Relaxed structures from a DFT study of an N vacancy near the interface of h-BN on monolayer MoS2

They can include metastable forms and reference structures, such as a clean host or a free molecule. Learned potentials proposed many of the starting structures, and made any amorphous part.

A periodic cell (B126Mo26N125S52, charge +1), relaxed in r2SCAN+rVV10:
329
Lattice="11.4384 0 0 0 19.8119 0 0 0 16.3476" pbc="T T T"
S 10.884 0.596 1.533
S 7.802 1.358 1.526
S 4.721 2.12 1.525
S 1.643 2.883 1.526
S 10.004 3.644 1.524
S 6.923 4.406 1.521
S 3.841 5.17 1.521
S 0.763 5.934 1.521
S 9.125 6.695 1.52
S 6.043 7.459 1.52
S 2.961 8.223 1.52
S 11.323 8.985 1.52
S 8.246 9.747 1.521
S 5.163 10.51 1.522
S 2.082 11.272 1.525
S 10.444 12.034 1.526
S 7.363 12.796 1.526
S 4.281 13.556 1.53
S 1.202 14.319 1.536
S 9.562 15.081 1.535
S 6.479 15.84 1.532
S 3.399 16.601 1.538
S 0.323 17.363 1.544
S 8.682 18.123 1.535
S 5.6 18.885 1.531
S 2.521 19.647 1.535
Mo 9.12 0.092 3.087
Mo 6.041 0.854 3.082
Mo 2.963 1.616 3.085
Mo 11.322 2.378 3.083
Mo 8.242 3.139 3.079
Mo 5.162 3.901 3.078
Mo 2.083 4.665 3.077
Mo 10.443 5.426 3.076
Mo 7.363 6.187 3.076
Mo 4.282 6.951 3.075
Mo 1.203 7.713 3.076
Mo 9.564 8.474 3.076
Mo 6.484 9.237 3.076
Mo 3.402 9.999 3.077
Mo 0.324 10.76 3.079
Mo 8.684 11.522 3.08
Mo 5.603 12.284 3.081
Mo 2.522 13.045 3.087
Mo 10.881 13.807 3.09
Mo 7.801 14.57 3.087
Mo 4.721 15.331 3.09
Mo 1.642 16.093 3.1
Mo 10 16.856 3.099
Mo 6.92 17.618 3.088
Mo 3.842 18.38 3.091
Mo 0.763 19.142 3.098
S 10.878 0.607 4.645
S 7.799 1.365 4.637
S 4.724 2.127 4.636
S 1.643 2.891 4.636
S 10.001 3.65 4.634
S 6.922 4.409 4.633
S 3.841 5.173 4.632
S 0.762 5.936 4.632
S 9.124 6.695 4.632
S 6.043 7.458 4.631
S 2.961 8.221 4.632
S 11.323 8.981 4.633
S 8.245 9.743 4.633
S 5.163 10.505 4.633
S 2.083 11.263 4.636
S 10.442 12.024 4.638
S 7.362 12.789 4.636
S 4.284 13.549 4.64
S 1.203 14.308 4.65
S 9.557 15.072 4.648
S 6.481 15.839 4.642
S 8.675 18.13 4.647
S 5.603 18.892 4.642
S 2.527 19.655 4.648
S 3.407 16.601 4.651
S 0.321 17.364 4.665
B 4.678 0.34 7.934
N 8.496 0.334 7.949
N 6.041 0.808 7.911
N 3.587 1.28 7.94
B 8.766 1.756 7.94
B 6.314 2.228 7.936
N 10.129 2.222 7.942
B 3.863 2.701 7.946
N 7.677 2.696 7.946
B 1.413 3.174 7.943
B 10.4 3.644 7.943
N 0.323 4.114 7.938
N 1.141 8.362 7.949
B 1.414 9.777 7.938
B 10.4 10.249 7.939
N 0.324 10.724 7.921
N 9.311 11.195 7.943
B 3.048 11.662 7.946
B 0.597 12.136 7.947
B 9.582 12.607 7.949
B 7.131 13.076 7.933
B 4.681 13.547 7.946
N 8.495 13.554 7.943
N 6.041 14.022 7.928
B 6.311 15.434 7.933
B 5.495 17.791 7.943
N 6.859 18.262 7.926
B 7.13 19.679 7.923
B 2.228 0.816 7.987
B 11.218 1.286 7.979
N 1.139 1.752 7.965
N 5.225 3.17 7.962
N 2.774 3.642 7.955
B 7.948 4.116 7.982
B 5.498 4.588 8.009
N 9.31 4.585 7.973
B 3.048 5.06 7.984
N 6.86 5.058 8.029
B 0.596 5.532 7.952
N 4.409 5.53 8.028
N 1.958 6.002 7.973
B 9.582 6.003 7.987
B 7.132 6.474 8.048
N 10.944 6.475 7.962
B 4.682 6.946 8.046
N 8.493 6.946 8.028
B 2.231 7.418 7.98
N 3.592 7.89 8.021
B 11.217 7.89 7.954
B 8.765 8.361 8.005
B 6.315 8.832 8.041
N 10.127 8.835 7.961
B 3.865 9.304 7.999
N 7.676 9.306 8.019
N 5.226 9.777 8.018
N 2.775 10.25 7.954
B 7.948 10.719 7.972
B 5.498 11.189 7.973
N 6.859 11.664 7.959
N 4.408 12.136 7.95
N 1.957 12.613 7.954
N 10.947 13.087 7.979
B 2.233 14.02 8.018
N 3.589 14.495 7.995
B 8.761 14.964 7.984
B 3.863 15.904 8.016
N 7.677 15.908 7.958
N 5.219 16.379 7.952
B 7.946 17.319 7.971
N 4.4 18.733 7.972
B 9.579 19.21 8.04
N 6.043 7.418 8.07
B 11.216 14.489 8.085
N 1.14 14.974 8.146
N 10.13 15.442 8.106
N 2.765 16.849 8.148
N 9.317 17.789 8.078
B 3.049 18.266 8.083
N 1.951 19.203 8.105
N 10.948 19.671 8.081
B 1.438 16.356 8.316
B 10.362 16.836 8.263
B 0.602 18.774 8.264
N 0.318 17.325 8.69
B 0.106 17.506 10.381
N 10.345 16.904 10.888
N 0.528 18.776 10.893
B 10.126 15.498 11.092
B 9.252 17.835 11.133
B 1.886 19.206 11.095
B 10.883 19.718 11.138
B 8.431 0.37 11.244
N 2.17 0.803 11.223
B 1.092 1.77 11.246
N 0.595 12.192 11.241
B 1.954 12.645 11.238
N 9.609 12.675 11.241
B 10.976 13.165 11.226
N 2.235 14.07 11.211
B 3.606 14.492 11.232
N 11.281 14.621 11.163
N 8.771 15.013 11.221
B 1.232 15.09 11.158
N 3.825 15.909 11.216
B 7.656 15.937 11.242
B 5.191 16.393 11.248
B 2.666 16.75 11.161
N 7.905 17.352 11.246
N 2.925 18.192 11.167
B 4.317 18.709 11.236
N 9.525 19.243 11.166
N 4.602 0.32 11.25
B 5.971 0.816 11.263
B 3.531 1.285 11.256
N 11.166 1.305 11.254
N 8.712 1.778 11.267
N 6.256 2.232 11.265
B 10.076 2.253 11.275
N 3.812 2.702 11.265
B 7.62 2.718 11.27
N 1.37 3.184 11.262
B 5.174 3.185 11.266
B 2.732 3.659 11.263
N 10.357 3.664 11.274
B 0.283 4.136 11.268
N 7.905 4.132 11.268
N 5.457 4.601 11.261
B 9.269 4.61 11.27
N 3.011 5.076 11.259
B 6.82 5.08 11.263
N 0.563 5.551 11.262
B 4.374 5.552 11.259
B 1.926 6.026 11.259
N 9.552 6.026 11.262
N 7.104 6.497 11.258
B 10.915 6.5 11.261
N 4.655 6.969 11.255
B 8.467 6.973 11.259
N 2.205 7.444 11.255
B 6.02 7.444 11.257
B 3.569 7.916 11.255
N 11.195 7.919 11.256
B 1.119 8.392 11.256
N 8.75 8.392 11.256
N 6.304 8.862 11.255
B 10.112 8.868 11.256
N 3.849 9.334 11.254
B 7.668 9.341 11.256
N 1.398 9.813 11.253
B 5.215 9.801 11.256
B 2.762 10.278 11.254
N 10.394 10.291 11.252
B 0.315 10.764 11.252
N 7.954 10.762 11.255
N 5.498 11.218 11.257
B 9.319 11.246 11.252
N 3.04 11.698 11.25
B 6.861 11.695 11.26
B 4.407 12.151 11.255
N 7.141 13.114 11.262
N 4.687 13.564 11.253
B 8.503 13.595 11.252
B 6.045 14.043 11.259
N 6.295 15.461 11.254
N 5.436 17.803 11.256
B 6.802 18.287 11.265
N 7.071 19.698 11.26
N 6.017 7.441 14.441
N 1.115 14.989 14.438
N 10.103 15.46 14.429
B 1.387 16.404 14.412
N 2.748 16.875 14.442
B 10.376 16.875 14.404
N 0.298 17.346 14.369
N 9.286 17.817 14.431
B 0.569 18.761 14.41
N 1.931 19.233 14.442
N 10.919 19.704 14.434
N 8.469 0.363 14.521
B 2.203 0.836 14.503
N 3.565 1.308 14.544
B 11.191 1.307 14.498
N 1.114 1.779 14.515
B 8.74 1.78 14.541
N 10.102 2.251 14.535
B 3.838 2.724 14.549
B 1.387 3.195 14.547
N 5.2 3.196 14.544
N 2.749 3.667 14.543
B 7.923 4.14 14.528
B 5.473 4.612 14.503
N 9.285 4.611 14.537
B 3.023 5.083 14.522
N 6.834 5.083 14.487
N 4.384 5.554 14.482
N 1.933 6.026 14.533
B 9.557 6.027 14.527
B 7.106 6.498 14.467
N 10.919 6.498 14.55
B 4.656 6.969 14.464
N 8.467 6.97 14.487
B 2.206 7.441 14.525
N 3.567 7.912 14.484
B 8.74 8.384 14.507
B 6.289 8.855 14.467
N 10.101 8.856 14.547
B 3.839 9.326 14.502
N 7.651 9.328 14.488
N 5.2 9.799 14.484
N 2.75 10.27 14.541
B 7.923 10.742 14.526
B 5.473 11.213 14.523
B 3.022 11.685 14.544
N 6.834 11.686 14.533
B 0.571 12.159 14.547
N 4.383 12.158 14.54
N 1.933 12.631 14.536
B 9.558 12.63 14.536
B 7.107 13.1 14.544
N 10.92 13.103 14.516
B 4.655 13.572 14.541
N 8.469 13.574 14.526
B 2.204 14.045 14.498
N 6.017 14.045 14.549
N 3.566 14.517 14.508
B 11.192 14.517 14.461
B 8.742 14.988 14.49
B 6.29 15.46 14.536
B 3.837 15.932 14.498
N 7.652 15.931 14.505
N 5.199 16.403 14.527
B 7.925 17.346 14.493
B 5.472 17.818 14.535
B 3.02 18.29 14.47
N 6.834 18.289 14.534
N 4.381 18.761 14.524
B 9.558 19.233 14.461
B 7.107 19.705 14.548
B 4.654 0.365 14.553
N 6.017 0.836 14.573
B 6.289 2.253 14.562
N 7.651 2.724 14.553
B 10.374 3.668 14.552
N 0.298 4.138 14.559
B 0.571 5.555 14.554
B 11.192 7.913 14.554
N 1.116 8.384 14.555
B 1.388 9.799 14.561
B 10.374 10.271 14.561
N 0.298 10.744 14.574
N 9.285 11.215 14.55

A periodic cell (B126Mo26N125S52, charge +1), relaxed in HSE06+D3(BJ):
329
Lattice="11.4384 0 0 0 19.8119 0 0 0 16.3476" pbc="T T T"
S 10.86 0.511 1.547
S 7.78 1.271 1.546
S 4.702 2.033 1.546
S 1.623 2.796 1.547
S 9.981 3.556 1.547
S 6.901 4.315 1.546
S 3.82 5.08 1.547
S 0.741 5.842 1.547
S 9.103 6.602 1.547
S 6.022 7.365 1.547
S 2.939 8.129 1.546
S 11.301 8.89 1.546
S 8.224 9.653 1.546
S 5.142 10.416 1.547
S 2.061 11.176 1.546
S 10.421 11.937 1.546
S 7.342 12.701 1.547
S 4.262 13.461 1.547
S 1.181 14.221 1.546
S 9.538 14.985 1.547
S 6.459 15.748 1.547
S 3.382 16.508 1.547
S 0.301 17.272 1.547
S 8.657 18.035 1.547
S 5.581 18.797 1.546
S 2.504 19.56 1.547
Mo 9.099 0.002 3.08
Mo 6.021 0.763 3.08
Mo 2.943 1.526 3.08
Mo 11.301 2.288 3.08
Mo 8.221 3.047 3.08
Mo 5.141 3.809 3.08
Mo 2.062 4.573 3.079
Mo 10.421 5.333 3.079
Mo 7.342 6.094 3.079
Mo 4.26 6.858 3.079
Mo 1.181 7.621 3.079
Mo 9.542 8.382 3.079
Mo 6.463 9.145 3.079
Mo 3.381 9.907 3.079
Mo 0.302 10.668 3.079
Mo 8.662 11.431 3.079
Mo 5.582 12.192 3.079
Mo 2.501 12.952 3.079
Mo 10.86 13.714 3.079
Mo 7.78 14.478 3.079
Mo 4.701 15.239 3.079
Mo 1.621 16 3.079
Mo 9.978 16.764 3.079
Mo 6.899 17.527 3.079
Mo 3.822 18.288 3.079
Mo 0.742 19.051 3.079
S 10.86 0.511 4.612
S 7.78 1.271 4.613
S 4.702 2.033 4.613
S 1.623 2.796 4.612
S 9.981 3.556 4.612
S 6.901 4.316 4.613
S 3.82 5.08 4.612
S 0.741 5.842 4.612
S 9.103 6.602 4.612
S 6.022 7.365 4.612
S 2.939 8.129 4.612
S 11.301 8.89 4.613
S 8.224 9.653 4.612
S 5.142 10.416 4.612
S 2.061 11.176 4.613
S 10.421 11.937 4.613
S 7.342 12.701 4.612
S 4.262 13.461 4.612
S 1.181 14.221 4.612
S 9.538 14.985 4.612
S 6.459 15.748 4.612
S 3.382 16.508 4.612
S 0.301 17.272 4.612
S 8.657 18.035 4.612
S 5.581 18.797 4.613
S 2.504 19.56 4.612
B 4.67 0.386 7.895
N 8.484 0.382 7.918
B 2.219 0.858 7.933
N 6.032 0.855 7.879
N 3.58 1.327 7.904
B 11.206 1.328 7.934
N 1.13 1.798 7.924
B 8.756 1.8 7.901
B 6.305 2.273 7.886
N 10.118 2.27 7.907
B 3.854 2.745 7.896
N 7.667 2.743 7.893
B 1.403 3.216 7.894
N 5.216 3.216 7.901
N 2.765 3.687 7.899
B 10.39 3.688 7.891
N 0.314 4.158 7.884
B 7.939 4.16 7.914
B 5.489 4.632 7.937
N 9.3 4.631 7.906
B 3.039 5.103 7.918
B 0.587 5.574 7.888
N 1.949 6.045 7.909
B 9.572 6.046 7.917
N 10.935 6.517 7.897
B 2.222 7.46 7.923
B 11.207 7.932 7.898
N 1.131 8.403 7.9
B 8.755 8.403 7.948
N 10.117 8.876 7.91
B 1.404 9.817 7.894
N 2.765 10.289 7.916
B 10.389 10.289 7.892
N 0.313 10.762 7.878
B 7.938 10.76 7.929
B 5.488 11.231 7.932
N 9.3 11.234 7.901
B 3.037 11.703 7.903
N 6.849 11.704 7.922
B 0.586 12.176 7.889
N 4.398 12.176 7.91
N 1.948 12.65 7.901
B 9.572 12.647 7.897
B 7.121 13.118 7.894
N 10.935 13.122 7.908
B 4.671 13.59 7.895
N 8.484 13.592 7.903
B 2.22 14.063 7.924
N 6.032 14.063 7.889
N 3.58 14.536 7.921
B 11.206 14.535 7.946
B 8.756 15.006 7.922
B 6.305 15.478 7.892
B 3.853 15.951 7.927
N 7.667 15.95 7.916
N 5.214 16.422 7.908
B 7.939 17.365 7.926
B 5.487 17.838 7.903
N 6.85 18.308 7.905
N 4.396 18.781 7.92
B 7.122 19.725 7.895
N 6.85 5.103 7.953
N 4.4 5.574 7.957
B 7.122 6.518 7.976
B 4.672 6.989 7.98
N 8.483 6.989 7.96
N 6.033 7.46 8.006
N 3.583 7.931 7.966
B 6.305 8.874 7.988
B 3.855 9.345 7.953
N 7.666 9.347 7.97
N 5.215 9.818 7.975
N 1.13 15.008 7.975
N 10.118 15.479 7.972
B 1.402 16.423 7.991
N 2.763 16.895 7.984
B 10.389 16.894 7.99
N 0.313 17.365 8.031
N 9.301 17.836 7.976
B 3.036 18.311 7.958
B 0.585 18.782 7.998
N 1.946 19.252 7.984
B 9.573 19.253 7.957
N 10.934 19.723 7.983
N 4.66 0.372 11.254
B 8.481 0.386 11.254
N 2.216 0.848 11.254
B 6.027 0.854 11.254
B 3.58 1.328 11.254
N 11.208 1.312 11.254
B 1.126 1.8 11.254
N 8.754 1.794 11.254
N 6.299 2.265 11.254
B 10.116 2.267 11.254
N 3.849 2.738 11.254
B 7.662 2.742 11.254
N 1.399 3.21 11.254
B 5.212 3.216 11.254
B 2.76 3.687 11.254
N 10.387 3.68 11.254
B 0.309 4.159 11.254
N 7.935 4.156 11.254
N 5.483 4.63 11.254
B 9.297 4.629 11.254
N 3.032 5.102 11.254
B 6.846 5.104 11.254
N 0.581 5.574 11.254
B 4.394 5.577 11.254
B 1.943 6.048 11.254
N 9.569 6.045 11.254
N 7.118 6.52 11.254
B 10.93 6.519 11.254
N 4.666 6.994 11.254
B 8.48 6.992 11.254
N 2.215 7.466 11.254
B 6.029 7.466 11.254
B 3.576 7.939 11.254
N 11.203 7.938 11.254
B 1.126 8.409 11.253
N 8.753 8.411 11.253
N 6.301 8.885 11.253
B 10.114 8.881 11.253
N 3.847 9.36 11.253
B 7.664 9.355 11.253
N 1.398 9.831 11.253
B 5.211 9.826 11.253
B 2.758 10.303 11.253
N 10.389 10.303 11.253
B 0.31 10.77 11.253
N 7.939 10.776 11.253
N 5.483 11.247 11.253
B 9.301 11.245 11.253
N 3.027 11.73 11.253
B 6.847 11.714 11.253
N 0.585 12.198 11.253
B 4.394 12.185 11.253
B 1.938 12.666 11.253
N 9.58 12.67 11.253
N 7.12 13.134 11.253
B 10.941 13.135 11.253
N 4.664 13.607 11.253
B 8.482 13.6 11.253
N 2.207 14.115 11.254
B 6.031 14.073 11.253
B 3.584 14.539 11.254
N 11.228 14.579 11.254
B 1.129 15.028 11.254
N 8.756 15.019 11.254
N 6.293 15.491 11.254
B 10.107 15.484 11.254
N 3.813 15.961 11.254
B 7.66 15.96 11.254
B 5.206 16.433 11.254
B 2.754 16.895 11.254
N 10.425 16.888 11.254
B 0.319 17.362 11.254
N 7.947 17.368 11.254
N 5.481 17.837 11.254
B 9.308 17.843 11.254
N 3.007 18.283 11.254
B 6.853 18.312 11.254
N 0.601 18.744 11.254
B 4.395 18.774 11.254
N 9.578 19.247 11.254
B 1.947 19.261 11.254
N 7.12 19.721 11.254
B 10.933 19.716 11.254
B 7.122 6.518 14.531
B 4.672 6.988 14.527
N 8.483 6.989 14.547
N 6.033 7.46 14.501
N 3.583 7.931 14.541
B 6.305 8.874 14.519
N 7.666 9.347 14.537
N 5.215 9.818 14.532
N 1.13 15.008 14.532
N 10.118 15.479 14.535
B 1.402 16.423 14.516
N 2.763 16.895 14.523
B 10.389 16.894 14.517
N 0.313 17.365 14.476
N 9.301 17.836 14.531
B 3.036 18.311 14.55
B 0.585 18.782 14.51
N 1.946 19.252 14.523
N 10.934 19.723 14.525
B 4.67 0.385 14.613
N 8.484 0.382 14.59
B 2.219 0.857 14.575
N 6.032 0.855 14.63
N 3.58 1.327 14.604
B 11.206 1.328 14.574
N 1.129 1.798 14.584
B 8.756 1.8 14.607
B 6.305 2.273 14.622
N 10.118 2.27 14.601
B 3.854 2.745 14.612
N 7.667 2.743 14.615
B 1.403 3.216 14.614
N 5.216 3.215 14.607
N 2.765 3.686 14.609
B 10.39 3.687 14.617
N 0.314 4.158 14.624
B 7.939 4.16 14.593
B 5.489 4.632 14.571
N 9.3 4.631 14.601
B 3.038 5.103 14.59
N 6.85 5.103 14.555
B 0.586 5.574 14.619
N 4.4 5.574 14.55
N 1.949 6.045 14.598
B 9.572 6.046 14.59
N 10.935 6.517 14.61
B 2.221 7.46 14.584
B 11.207 7.932 14.609
N 1.131 8.403 14.607
B 8.755 8.403 14.559
N 10.117 8.876 14.597
B 3.855 9.345 14.553
B 1.403 9.817 14.613
N 2.765 10.289 14.591
B 10.389 10.289 14.615
N 0.313 10.762 14.629
B 7.938 10.76 14.578
B 5.488 11.231 14.575
N 9.3 11.233 14.606
B 3.037 11.703 14.604
N 6.849 11.704 14.585
B 0.585 12.176 14.618
N 4.398 12.176 14.597
N 1.947 12.649 14.606
B 9.572 12.647 14.61
B 7.121 13.118 14.612
N 10.935 13.122 14.599
B 4.671 13.59 14.612
N 8.484 13.592 14.604
B 2.22 14.063 14.584
N 6.032 14.063 14.618
N 3.58 14.536 14.587
B 11.206 14.535 14.561
B 8.755 15.006 14.585
B 6.305 15.478 14.615
B 3.853 15.95 14.58
N 7.667 15.95 14.591
N 5.214 16.422 14.6
B 7.939 17.365 14.581
B 5.487 17.838 14.605
N 6.849 18.308 14.603
N 4.396 18.781 14.588
B 9.572 19.253 14.551
B 7.122 19.725 14.613

A periodic cell (B126Mo26N125S52, net moment 1 μB), relaxed in HSE06+D3(BJ):
329
Lattice="11.4384 0 0 0 19.8119 0 0 0 16.3476" pbc="T T T"
S 2.225 0.219 1.55
S 10.583 0.978 1.549
S 7.503 1.74 1.549
S 4.423 2.504 1.549
S 1.345 3.265 1.549
S 9.704 4.025 1.549
S 6.622 4.789 1.55
S 3.541 5.553 1.549
S 0.466 6.314 1.55
S 8.825 7.077 1.55
S 5.742 7.839 1.55
S 2.664 8.599 1.55
S 11.025 9.361 1.551
S 7.945 10.124 1.552
S 4.864 10.883 1.552
S 1.784 11.643 1.552
S 10.142 12.408 1.552
S 7.064 13.168 1.553
S 3.986 13.929 1.552
S 0.903 14.693 1.552
S 9.261 15.456 1.552
S 6.186 16.218 1.552
S 3.106 16.981 1.551
S 0.023 17.744 1.551
S 8.383 18.505 1.55
S 5.306 19.268 1.55
Mo 8.823 0.471 3.079
Mo 5.744 1.234 3.079
Mo 2.665 1.997 3.078
Mo 11.024 2.757 3.079
Mo 7.944 3.519 3.079
Mo 4.862 4.282 3.079
Mo 1.784 5.044 3.079
Mo 10.145 5.805 3.079
Mo 7.064 6.568 3.079
Mo 3.983 7.33 3.08
Mo 0.906 8.091 3.08
Mo 9.266 8.854 3.081
Mo 6.184 9.615 3.081
Mo 3.105 10.375 3.081
Mo 0.026 11.137 3.081
Mo 8.384 11.9 3.082
Mo 5.305 12.66 3.082
Mo 2.225 13.422 3.082
Mo 10.582 14.186 3.081
Mo 7.504 14.948 3.081
Mo 4.426 15.71 3.081
Mo 1.345 16.474 3.08
Mo 9.702 17.236 3.08
Mo 6.625 17.998 3.08
Mo 3.547 18.761 3.079
Mo 0.465 19.523 3.079
S 2.225 0.22 4.608
S 10.583 0.979 4.608
S 7.503 1.74 4.608
S 4.422 2.504 4.608
S 1.345 3.265 4.608
S 9.704 4.025 4.608
S 6.622 4.788 4.608
S 3.541 5.551 4.609
S 0.466 6.312 4.609
S 8.825 7.075 4.609
S 5.742 7.838 4.61
S 2.664 8.598 4.611
S 11.025 9.36 4.611
S 7.945 10.123 4.61
S 4.864 10.882 4.611
S 1.784 11.643 4.611
S 10.142 12.408 4.611
S 7.064 13.169 4.61
S 3.986 13.929 4.61
S 0.903 14.694 4.61
S 9.261 15.457 4.61
S 6.186 16.219 4.61
S 3.106 16.983 4.609
S 0.023 17.746 4.609
S 8.383 18.507 4.609
S 5.306 19.27 4.609
B 4.75 0.24 7.899
N 8.563 0.239 7.888
B 2.298 0.712 7.898
N 6.111 0.711 7.895
N 3.66 1.181 7.895
B 11.285 1.184 7.894
N 1.209 1.654 7.889
B 8.835 1.656 7.908
B 6.385 2.128 7.916
N 10.197 2.127 7.913
B 3.934 2.599 7.891
N 7.747 2.598 7.943
B 1.482 3.071 7.881
N 5.296 3.07 7.927
N 2.845 3.541 7.887
B 10.469 3.543 7.928
N 0.392 4.014 7.909
B 3.117 4.957 7.897
B 0.664 5.429 7.909
N 4.479 5.427 7.937
N 2.027 5.9 7.895
N 11.013 6.372 7.943
B 4.752 6.842 7.934
B 2.299 7.314 7.887
N 3.662 7.786 7.901
B 11.285 7.786 7.915
N 1.209 8.258 7.887
B 6.384 8.728 7.936
N 10.196 8.729 7.928
B 3.934 9.2 7.892
N 7.745 9.2 7.94
B 1.482 9.672 7.883
N 5.295 9.672 7.908
N 2.844 10.146 7.888
B 10.469 10.143 7.899
N 0.393 10.618 7.898
B 8.018 10.614 7.898
B 5.567 11.086 7.895
N 9.38 11.088 7.896
B 3.116 11.559 7.913
N 6.928 11.56 7.89
B 0.665 12.031 7.922
N 4.477 12.033 7.918
B 9.652 12.502 7.897
B 7.2 12.974 7.886
N 11.015 12.976 7.939
B 4.749 13.446 7.936
N 8.563 13.447 7.895
N 6.11 13.919 7.918
B 8.834 14.861 7.905
B 6.382 15.333 7.915
N 7.744 15.805 7.904
B 10.468 16.748 7.946
B 8.017 17.22 7.892
B 5.565 17.692 7.92
N 9.38 17.691 7.911
N 6.927 18.163 7.892
B 0.664 18.636 7.945
N 4.475 18.635 7.937
B 9.651 19.108 7.895
B 7.2 19.58 7.883
N 11.014 19.578 7.914
B 8.019 4.014 7.974
B 5.569 4.485 7.951
N 9.38 4.485 7.979
N 6.93 4.956 7.997
B 9.652 5.9 7.974
B 7.202 6.371 7.992
N 8.562 6.843 7.998
N 6.112 7.314 7.972
B 8.835 8.257 7.954
N 2.027 12.505 7.954
B 2.299 13.917 7.988
N 3.66 14.391 7.998
B 11.285 14.389 7.965
N 1.209 14.862 8.026
N 10.197 15.333 7.955
B 3.932 15.805 7.987
B 1.481 16.276 8.009
N 5.292 16.277 7.956
N 2.842 16.748 8.025
N 0.392 17.219 7.997
B 3.115 18.165 7.963
N 2.025 19.106 7.952
N 4.759 0.224 11.252
B 8.58 0.237 11.252
N 2.314 0.699 11.252
B 6.126 0.705 11.252
B 3.678 1.18 11.252
N 11.307 1.163 11.252
N 8.853 1.646 11.251
B 1.225 1.651 11.252
N 6.398 2.117 11.252
B 10.214 2.118 11.252
N 3.948 2.59 11.252
B 7.761 2.594 11.252
N 1.497 3.061 11.252
B 5.31 3.067 11.252
B 2.859 3.539 11.252
N 10.486 3.532 11.252
B 0.407 4.01 11.252
N 8.033 4.007 11.252
N 5.581 4.481 11.253
B 9.395 4.481 11.252
N 3.13 4.953 11.253
B 6.944 4.955 11.253
N 0.68 5.425 11.253
B 4.492 5.428 11.253
B 2.041 5.899 11.253
N 9.667 5.897 11.253
N 7.216 6.372 11.254
B 11.029 6.371 11.253
N 4.764 6.846 11.254
B 8.578 6.843 11.254
N 2.313 7.318 11.254
B 6.127 7.317 11.254
B 3.675 7.791 11.254
N 11.301 7.79 11.254
B 1.224 8.261 11.255
N 8.851 8.262 11.254
N 6.399 8.736 11.255
B 10.212 8.733 11.255
N 3.946 9.212 11.255
B 7.762 9.206 11.255
N 1.497 9.683 11.255
B 5.31 9.678 11.255
B 2.857 10.154 11.255
N 10.487 10.155 11.256
B 0.408 10.621 11.256
N 8.037 10.627 11.256
N 5.581 11.098 11.256
B 9.399 11.097 11.256
N 3.126 11.581 11.256
B 6.945 11.565 11.256
N 0.683 12.049 11.256
B 4.493 12.037 11.256
B 2.036 12.517 11.256
N 9.678 12.521 11.257
N 7.218 12.985 11.257
B 11.039 12.985 11.256
N 4.762 13.459 11.256
B 8.58 13.451 11.256
B 6.129 13.925 11.256
N 2.305 13.966 11.256
B 3.682 14.39 11.256
N 11.325 14.429 11.256
B 1.227 14.878 11.255
N 8.855 14.871 11.256
N 6.391 15.343 11.255
B 10.206 15.335 11.255
N 3.912 15.813 11.255
B 7.759 15.811 11.255
B 5.304 16.285 11.255
B 2.854 16.748 11.254
N 10.524 16.739 11.254
B 0.418 17.212 11.254
N 8.046 17.22 11.254
N 5.58 17.689 11.254
B 9.407 17.694 11.254
N 3.106 18.135 11.253
B 6.951 18.164 11.253
N 0.7 18.595 11.253
B 4.494 18.626 11.253
B 2.046 19.112 11.253
N 9.677 19.098 11.252
N 7.219 19.573 11.252
B 11.032 19.567 11.252
B 8.019 4.013 14.53
N 9.38 4.484 14.525
N 6.93 4.955 14.507
B 9.652 5.9 14.531
B 7.202 6.37 14.515
N 8.562 6.842 14.509
N 6.112 7.313 14.536
B 2.299 13.916 14.524
N 3.659 14.39 14.513
B 11.285 14.388 14.546
N 1.209 14.861 14.485
B 3.932 15.804 14.522
B 1.481 16.276 14.499
N 2.842 16.747 14.483
N 0.392 17.218 14.511
B 3.115 18.164 14.543
B 4.749 0.239 14.606
N 8.563 0.238 14.617
B 2.298 0.711 14.605
N 6.111 0.71 14.609
N 3.66 1.181 14.608
B 11.285 1.183 14.61
N 1.209 1.653 14.614
B 8.835 1.655 14.596
B 6.385 2.127 14.588
N 10.197 2.126 14.591
B 3.934 2.598 14.612
N 7.746 2.598 14.561
B 1.482 3.071 14.622
N 5.296 3.069 14.576
N 2.844 3.54 14.616
B 10.469 3.543 14.575
N 0.392 4.013 14.594
B 5.569 4.484 14.553
B 3.117 4.956 14.607
B 0.664 5.428 14.596
N 4.479 5.426 14.568
N 2.027 5.899 14.611
N 11.013 6.371 14.563
B 4.752 6.841 14.573
B 2.299 7.314 14.62
N 3.662 7.785 14.607
B 11.285 7.785 14.593
N 1.209 8.257 14.622
B 8.834 8.256 14.555
B 6.384 8.727 14.573
N 10.196 8.729 14.581
B 3.934 9.199 14.618
N 7.745 9.199 14.57
B 1.482 9.671 14.627
N 5.295 9.671 14.603
N 2.844 10.145 14.623
B 10.469 10.142 14.612
N 0.392 10.617 14.613
B 8.017 10.613 14.614
B 5.567 11.086 14.617
N 9.38 11.087 14.615
B 3.116 11.558 14.599
N 6.928 11.559 14.622
B 0.665 12.03 14.589
N 4.477 12.032 14.593
N 2.027 12.504 14.558
B 9.652 12.501 14.615
B 7.2 12.973 14.626
N 11.014 12.975 14.572
B 4.749 13.445 14.576
N 8.563 13.446 14.617
N 6.11 13.918 14.594
B 8.834 14.86 14.605
B 6.382 15.332 14.595
N 10.197 15.332 14.555
N 7.744 15.804 14.605
N 5.292 16.276 14.554
B 10.468 16.747 14.563
B 8.017 17.219 14.616
B 5.565 17.691 14.588
N 9.38 17.69 14.596
N 6.927 18.162 14.615
B 0.664 18.635 14.561
N 4.475 18.634 14.569
N 2.025 19.105 14.553
B 9.651 19.107 14.611
B 7.2 19.579 14.623
N 11.014 19.577 14.59
